Relaxed structures: C2/m In2Si2O7(110) on P63/mmc MoS2(0001)

3 cells of In2Si2O7(110) on 9 of MoS2(0001), with [1-10] along [1-100]; the film is strained by +4.7% and −1.4% in the plane and −1.5% along its normal. The learned potential PET-MAD placed the film on the substrate, for up to three pairs of terminations. DFT then relaxed up to 6 Å on each side of the interface, with the rest of the substrate held and the rest of the film rigid, and the same atoms of each slab alone.

The interface (24 In, 36 Mo, 84 O, 72 S and 24 Si atoms), relaxed in r2SCAN+rVV10:
240
Lattice="0 5.4989 0 -14.2865 -2.7494 0 0 0 57.6" pbc="T T F"
S -12.7 -1.832 6.893
S -9.526 -1.832 6.893
S -11.113 0.918 6.893
S -7.938 0.918 6.893
S -4.763 0.918 6.893
S -1.589 0.918 6.893
S -6.351 3.667 6.893
S -3.176 3.667 6.893
S -0.001 3.667 6.893
Mo -11.114 -0.916 8.448
Mo -7.939 -0.916 8.448
Mo -4.764 -0.916 8.448
Mo -12.701 1.833 8.448
Mo -9.527 1.833 8.448
Mo -6.352 1.833 8.448
Mo -3.177 1.833 8.448
Mo -0.002 1.833 8.448
Mo -1.59 4.583 8.448
S -12.701 -1.831 10.004
S -9.526 -1.831 10.004
S -11.114 0.918 10.004
S -7.939 0.918 10.004
S -4.764 0.918 10.004
S -1.589 0.918 10.004
S -6.352 3.668 10.004
S -3.177 3.668 10.004
S -0.002 3.668 10.004
S -11.112 -0.916 13.054
S -7.937 -0.916 13.054
S -4.762 -0.916 13.054
S -12.699 1.833 13.054
S -9.524 1.833 13.054
S -6.349 1.833 13.054
S -3.175 1.833 13.054
S 0 1.833 13.054
S -1.587 4.582 13.054
Mo -12.699 -1.833 14.609
Mo -9.524 -1.833 14.609
Mo -11.112 0.916 14.609
Mo -7.937 0.916 14.609
Mo -4.762 0.916 14.609
Mo -1.587 0.916 14.609
Mo -6.349 3.666 14.609
Mo -3.175 3.666 14.609
Mo 0 3.666 14.609
S -11.112 -0.916 16.165
S -7.937 -0.916 16.165
S -4.762 -0.916 16.165
S -12.699 1.833 16.165
S -9.524 1.833 16.165
S -6.349 1.833 16.165
S -3.175 1.833 16.165
S 0 1.833 16.165
S -1.587 4.582 16.165
S -12.699 -1.833 19.255
S -9.524 -1.833 19.255
S -11.112 0.916 19.255
S -7.937 0.916 19.255
S -4.762 0.916 19.255
S -1.587 0.916 19.255
S -6.349 3.666 19.255
S -3.175 3.666 19.255
S 0 3.666 19.255
Mo -11.112 -0.916 20.81
Mo -7.937 -0.916 20.81
Mo -4.762 -0.916 20.81
Mo -12.699 1.833 20.81
Mo -9.524 1.833 20.81
Mo -6.349 1.833 20.81
Mo -3.175 1.833 20.81
Mo 0 1.833 20.81
Mo -1.587 4.582 20.81
S -12.699 -1.833 22.366
S -9.524 -1.833 22.366
S -11.112 0.916 22.366
S -7.937 0.916 22.366
S -4.762 0.916 22.366
S -1.587 0.916 22.366
S -6.349 3.666 22.366
S -3.175 3.666 22.366
S 0 3.666 22.366
S -7.964 -0.918 25.377
S -9.572 1.823 25.428
S -6.353 1.82 25.375
S -3.158 1.805 25.423
S -4.747 4.567 25.387
S -14.283 -0.937 25.5
S -11.156 -0.918 25.475
S -12.716 1.823 25.501
S -1.569 4.555 25.455
Mo -7.941 0.919 26.936
Mo -4.774 0.898 26.946
Mo -6.355 3.663 26.916
Mo -11.12 0.908 27.042
Mo -1.608 0.882 27.016
Mo -3.189 3.64 26.974
Mo -9.526 3.665 26.967
Mo -12.705 -1.854 27.065
Mo -0.013 3.647 27.052
S -7.916 -0.905 28.461
S -9.484 1.842 28.536
S -6.355 1.848 28.486
S -3.224 1.803 28.532
S -4.793 4.565 28.505
S -11.071 -0.94 28.585
S -12.706 1.811 28.614
S -0.046 1.795 28.608
S -1.641 4.545 28.557
O -7.969 -1.252 31.233
O -12.727 -0.284 31.167
O -3.225 3.386 31.179
O -1.26 -0.192 31.423
O -5.994 0.676 31.406
O -10.774 1.62 31.392
In -0.097 1.44 31.782
In -4.853 2.321 31.818
In -9.635 3.243 31.828
Si -11.689 0.504 32.141
Si -2.174 4.174 32.147
Si -6.917 -0.43 32.164
O -10.732 -0.683 32.845
O -1.209 2.982 32.831
O -5.954 3.884 32.858
O -7.795 0.333 33.314
O -12.57 1.251 33.299
O -3.053 4.897 33.322
O -13.693 -1.791 33.711
O -4.167 1.857 33.73
O -8.942 2.775 33.739
Si -3.465 0.542 34.4
Si -8.227 1.462 34.402
Si -12.996 2.388 34.383
In -10.201 -1.133 34.889
In -0.669 2.531 34.874
In -5.429 3.449 34.893
O -2.102 0.972 35.189
O -6.867 1.891 35.196
O -11.635 2.804 35.186
O -4.513 -0.228 35.389
O -9.275 0.682 35.384
O -14.048 1.609 35.363
O -13.947 -1.366 36.39
O -6.818 -1.019 36.382
O -11.58 -0.103 36.382
O -4.423 2.3 36.39
O -9.185 3.217 36.39
O -2.056 3.563 36.382
In -1.129 -0.104 36.796
In -5.891 0.812 36.796
In -10.654 1.729 36.796
Si -12.654 -0.938 37.287
Si -3.13 2.728 37.287
Si -7.892 3.644 37.287
O -11.889 -2.209 37.996
O -2.365 1.457 37.996
O -7.127 2.374 37.996
O -8.53 -0.845 38.384
O -13.292 0.071 38.384
O -3.767 3.737 38.384
O -5.172 0.518 38.769
O -9.934 1.435 38.769
O -0.41 5.101 38.769
Si -4.406 -0.751 39.479
Si -9.168 0.166 39.479
Si -13.931 1.082 39.479
In -1.645 1.164 39.969
In -6.407 2.081 39.969
In -11.169 2.997 39.969
O -10.242 -0.67 40.385
O -3.114 -0.322 40.377
O -7.877 0.595 40.377
O -12.639 1.511 40.377
O -0.718 2.996 40.385
O -5.48 3.912 40.385
O -12.53 -1.449 41.484
O -0.611 0.037 41.492
O -5.373 0.954 41.492
O -10.135 1.871 41.492
O -3.006 2.217 41.484
O -7.768 3.133 41.484
In -6.841 -0.534 41.898
In -11.604 0.383 41.898
In -2.079 4.049 41.898
Si -13.604 -2.284 42.389
Si -4.08 1.382 42.389
Si -8.842 2.298 42.389
O -3.315 0.111 43.099
O -8.077 1.028 43.099
O -12.839 1.944 43.099
O -14.242 -1.275 43.487
O -4.717 2.391 43.487
O -9.48 3.308 43.487
O -6.122 -0.828 43.871
O -10.884 0.089 43.871
O -1.36 3.755 43.871
Si -10.119 -1.181 44.582
Si -0.594 2.485 44.582
Si -5.356 3.402 44.582
In -2.595 -0.182 45.072
In -7.357 0.735 45.072
In -12.119 1.651 45.072
O -11.192 -2.016 45.487
O -8.827 -0.751 45.479
O -13.589 0.165 45.479
O -1.668 1.65 45.487
O -6.43 2.566 45.487
O -4.064 3.831 45.479
O -3.97 0.866 46.503
O -8.732 1.782 46.503
O -13.495 2.699 46.503
O -6.382 -0.33 46.686
O -11.145 0.586 46.686
O -1.62 4.252 46.686
In -12.563 -0.987 46.991
In -3.039 2.679 46.991
In -7.801 3.596 46.991
Si -5.017 0.083 47.484
Si -9.78 0.999 47.484
Si -0.255 4.665 47.484
O -9.074 -0.33 48.121
O -13.836 0.587 48.121
O -4.311 4.253 48.121
O -0.674 0.271 48.602
O -5.437 1.187 48.602
O -10.199 2.104 48.602
O -12.023 -1.438 49.043
O -2.498 2.228 49.043
O -7.26 3.144 49.043
Si -1.547 1.038 49.764
Si -6.309 1.955 49.764
Si -11.071 2.871 49.764
In -8.386 -0.785 50.035
In -13.148 0.132 50.035
In -3.624 3.797 50.035
O -2.484 -0.073 50.498
O -7.246 0.844 50.498
O -12.008 1.76 50.498
O -10.015 -1.823 50.71
O -0.49 1.843 50.71
O -5.252 2.76 50.71

The strained slab of C2/m In2Si2O7(110) alone (24 In, 84 O and 24 Si atoms), relaxed in r2SCAN+rVV10:
132
Lattice="0 5.4989 0 -14.2865 -2.7494 0 0 0 33.6" pbc="T T F"
O -7.986 -1.228 7.032
O -12.749 -0.311 7.032
O -3.224 3.354 7.032
O -1.243 -0.215 7.254
O -6.006 0.701 7.254
O -10.768 1.618 7.254
In -0.094 1.408 7.697
In -4.856 2.324 7.697
In -9.618 3.241 7.697
Si -6.935 -0.42 7.982
Si -11.697 0.497 7.982
Si -2.173 4.162 7.982
O -10.741 -0.691 8.7
O -1.216 2.974 8.7
O -5.978 3.891 8.7
O -3.049 -0.584 9.149
O -7.812 0.332 9.149
O -12.574 1.248 9.149
O -13.694 -1.805 9.607
O -4.17 1.861 9.607
O -8.932 2.777 9.607
Si -3.465 0.533 10.254
Si -8.227 1.45 10.254
Si -12.989 2.366 10.254
In -10.202 -1.142 10.746
In -0.678 2.523 10.746
In -5.44 3.44 10.746
O -2.103 0.954 11.052
O -6.865 1.871 11.052
O -11.627 2.787 11.052
O -4.512 -0.245 11.239
O -9.274 0.672 11.239
O -14.036 1.588 11.239
O -6.817 -1.031 12.247
O -11.579 -0.115 12.247
O -2.055 3.551 12.247
O -13.946 -1.377 12.255
O -4.422 2.288 12.255
O -9.184 3.205 12.255
In -1.128 -0.116 12.661
In -5.89 0.801 12.661
In -10.652 1.717 12.661
Si -12.653 -0.95 13.153
Si -3.129 2.716 13.153
Si -7.891 3.633 13.153
O -11.888 -2.22 13.862
O -2.364 1.446 13.862
O -7.126 2.362 13.862
O -8.528 -0.857 14.25
O -13.291 0.06 14.25
O -3.766 3.725 14.25
O -5.171 0.507 14.634
O -9.933 1.423 14.634
O -0.409 5.089 14.634
Si -4.405 -0.763 15.345
Si -9.168 0.154 15.345
Si -13.93 1.07 15.345
In -1.644 1.153 15.835
In -6.406 2.069 15.835
In -11.168 2.986 15.835
O -3.113 -0.333 16.242
O -7.876 0.583 16.242
O -12.638 1.5 16.242
O -10.241 -0.682 16.251
O -0.717 2.984 16.251
O -5.479 3.901 16.251
O -12.529 -1.46 17.349
O -3.005 2.205 17.349
O -7.767 3.122 17.349
O -0.61 0.026 17.357
O -5.372 0.942 17.357
O -10.134 1.859 17.357
In -6.84 -0.545 17.763
In -11.602 0.371 17.763
In -2.078 4.037 17.763
Si -13.603 -2.296 18.255
Si -4.079 1.37 18.255
Si -8.841 2.287 18.255
O -3.314 0.1 18.964
O -8.076 1.016 18.964
O -12.838 1.932 18.964
O -14.241 -1.286 19.352
O -4.716 2.379 19.352
O -9.479 3.296 19.352
O -6.121 -0.839 19.736
O -10.883 0.077 19.736
O -1.359 3.743 19.736
Si -10.117 -1.192 20.447
Si -0.593 2.474 20.447
Si -5.355 3.39 20.447
In -2.594 -0.193 20.937
In -7.356 0.723 20.937
In -12.118 1.64 20.937
O -8.825 -0.763 21.345
O -13.588 0.154 21.345
O -4.063 3.82 21.345
O -11.191 -2.028 21.353
O -1.667 1.638 21.353
O -6.429 2.555 21.353
O -3.969 0.854 22.369
O -8.731 1.771 22.369
O -13.494 2.687 22.369
O -6.381 -0.342 22.552
O -11.144 0.575 22.552
O -1.619 4.24 22.552
In -12.563 -0.998 22.856
In -3.038 2.668 22.856
In -7.8 3.584 22.856
Si -5.016 0.071 23.349
Si -9.778 0.988 23.349
Si -0.254 4.654 23.349
O -9.073 -0.341 23.986
O -13.835 0.575 23.986
O -4.31 4.241 23.986
O -0.673 0.259 24.468
O -5.436 1.176 24.468
O -10.198 2.092 24.468
O -12.021 -1.45 24.908
O -2.497 2.216 24.908
O -7.259 3.132 24.908
Si -1.546 1.026 25.629
Si -6.308 1.943 25.629
Si -11.07 2.859 25.629
In -8.385 -0.797 25.901
In -13.147 0.12 25.901
In -3.623 3.786 25.901
O -2.483 -0.084 26.364
O -7.245 0.832 26.364
O -12.007 1.749 26.364
O -10.014 -1.834 26.575
O -0.489 1.832 26.575
O -5.251 2.748 26.575
